Relaxed point defects in La7Pd3 (P63mc)

Each is one defect in a periodic cell, named by the atoms that it adds and removes. Nearby atoms may have rearranged, and its site needn't be the most stable one. Unless it was free, the lattice is the bulk crystal's, which may come from another functional.

Al in place of one Pd atom (AlLa42Pd17, net moment 0.3 μB), relaxed in r2SCAN:
60
Lattice="-10.3548 0 0 5.1774 -8.9676 0 0 0 19.8995" pbc="T T T"
La 0.02 -8.268 0.074
La -1.971 -4.834 0.107
La 1.994 -4.844 0.073
La -5.165 -2.994 0.059
La -5.153 -6.744 1.37
La -8.359 -1.145 1.439
La -1.906 -1.119 1.371
Pd -2.238 -7.277 1.749
Pd 2.262 -7.279 1.73
Pd 0.009 -3.38 1.75
La -7.13 -4.204 3.319
La -5.097 -0.682 3.32
La -0.019 -5.961 3.388
La -3.24 -4.1 3.383
La -3.284 -7.755 4.72
La 3.192 -7.816 4.732
La -0.097 -2.234 4.72
Pd -5.189 -5.588 5.086
Pd -2.93 -1.672 5.087
Al -7.375 -1.713 5.227
La -0.071 -8.342 6.654
La -1.956 -4.841 6.696
La 2.023 -4.723 6.657
La -5.001 -3.089 6.795
La -5.214 -6.695 8.083
La -1.988 -1.104 8.084
La -8.533 -1.048 8.153
Pd 2.226 -7.257 8.326
Pd -2.246 -7.273 8.416
Pd 0.003 -3.377 8.415
La 0.018 -5.984 9.941
La -3.138 -4.165 10.045
La -7.205 -4.142 10.035
La -5.193 -0.652 10.031
La -3.236 -7.831 11.41
La 3.225 -7.839 11.374
La -0.014 -2.249 11.407
Pd -5.187 -5.588 11.676
Pd -7.434 -1.684 11.689
Pd -2.932 -1.677 11.675
La -5.169 -2.99 13.257
La 0.003 -8.311 13.374
La -2.022 -4.809 13.395
La 2.025 -4.81 13.376
La -5.17 -6.718 14.695
La -8.393 -1.129 14.7
La -1.942 -1.126 14.695
Pd -2.246 -7.282 14.994
Pd 2.26 -7.28 14.991
Pd 0.009 -3.374 14.994
La 0.018 -5.983 16.588
La -7.177 -4.151 16.703
La -3.153 -4.154 16.704
La -5.167 -0.671 16.705
La -3.214 -7.854 17.999
La 3.249 -7.848 17.981
La 0.022 -2.245 17.999
Pd -5.16 -5.594 18.314
Pd -7.411 -1.696 18.326
Pd -2.908 -1.695 18.317
